Relaxed surfaces of NiY2Ag2 (I4/mmm)

Miller indices refer to the conventional cell with roughly a = 3.6 Å, c = 16.3 Å. A slab's termination, or an adsorbate's site, needn't be the most stable one. Unless it was free, the lattice is the bulk crystal's, which may come from another functional.

A (001) slab (2 Ag, 1 Ni and 2 Y atoms), relaxed in RPBE:
5
Lattice="3.583 0 0 0 3.583 0 0 0 22.2392" pbc="T T F"
Ag 0 0 7.582
Y 1.791 1.791 9.485
Ni 0 0 11.12
Y 1.791 1.791 12.754
Ag 0 0 14.657

A (001) slab with H added as an adsorbate (4 Ag, 1 H, 2 Ni and 4 Y atoms), relaxed in RPBE with the first 6 atoms held:
11
Lattice="3.583 3.583 0 -3.583 3.583 0 0 0 22.2392" pbc="T T F"
Ag 0 0 6.332
Ag 0 3.583 6.332
Y -1.791 1.791 8.235
Y 1.791 1.791 8.235
Ni 0 0 9.87
Ni 0 3.583 9.87
Y -1.791 1.882 11.553
Y -1.791 5.284 11.553
H -1.791 3.583 13.15
Ag 0.254 3.583 13.418
Ag 3.329 3.583 13.418

A (001) slab with H added as an adsorbate (4 Ag, 1 H, 2 Ni and 4 Y atoms), relaxed in RPBE with the first 6 atoms held:
11
Lattice="3.583 3.583 0 -3.583 3.583 0 0 0 22.2392" pbc="T T F"
Ag 0 0 6.332
Ag 0 3.583 6.332
Y -1.791 1.791 8.235
Y 1.791 1.791 8.235
Ni 0 0 9.87
Ni 0 3.583 9.87
Y 1.768 5.351 11.461
Y 1.771 1.771 11.593
Ag 0.028 0.028 13.338
Ag 0.036 3.619 13.36
H 1.341 1.341 13.765

A (001) slab with H added as an adsorbate (4 Ag, 1 H, 2 Ni and 4 Y atoms), relaxed in RPBE with the first 6 atoms held:
11
Lattice="3.583 3.583 0 -3.583 3.583 0 0 0 22.2392" pbc="T T F"
Ag 0 0 6.332
Ag 0 3.583 6.332
Y -1.791 1.791 8.235
Y 1.791 1.791 8.235
Ni 0 0 9.87
Ni 0 3.583 9.87
Y -1.791 1.791 11.457
Y 1.791 1.791 11.596
Ag 0 0 13.353
Ag 0 3.583 13.353
H 1.791 1.791 13.777

A (001) slab with CO added as an adsorbate (4 Ag, 1 C, 2 Ni, 1 O and 4 Y atoms), relaxed in RPBE with the first 6 atoms held:
12
Lattice="3.583 3.583 0 -3.583 3.583 0 0 0 22.2392" pbc="T T F"
Ag 0 0 6.332
Ag 0 3.583 6.332
Y -1.791 1.791 8.235
Y 1.791 1.791 8.235
Ni 0 0 9.87
Ni 0 3.583 9.87
Y 1.791 1.793 11.438
Y -1.795 1.799 11.67
Ag 0.014 3.575 13.324
Ag 3.569 3.589 13.323
C -1.804 1.816 14.186
O -1.806 1.821 15.37

A (001) slab with CO added as an adsorbate (4 Ag, 1 C, 2 Ni, 1 O and 4 Y atoms), relaxed in RPBE with the first 6 atoms held:
12
Lattice="3.583 3.583 0 -3.583 3.583 0 0 0 22.2392" pbc="T T F"
Ag 0 0 6.332
Ag 0 3.583 6.332
Y -1.791 1.791 8.235
Y 1.791 1.791 8.235
Ni 0 0 9.87
Ni 0 3.583 9.87
Y -1.787 1.789 11.526
Y -1.785 5.376 11.525
Ag -0.051 3.532 13.396
Ag -3.481 3.668 13.543
C -3.469 3.678 16.055
O -2.915 4.23 16.893
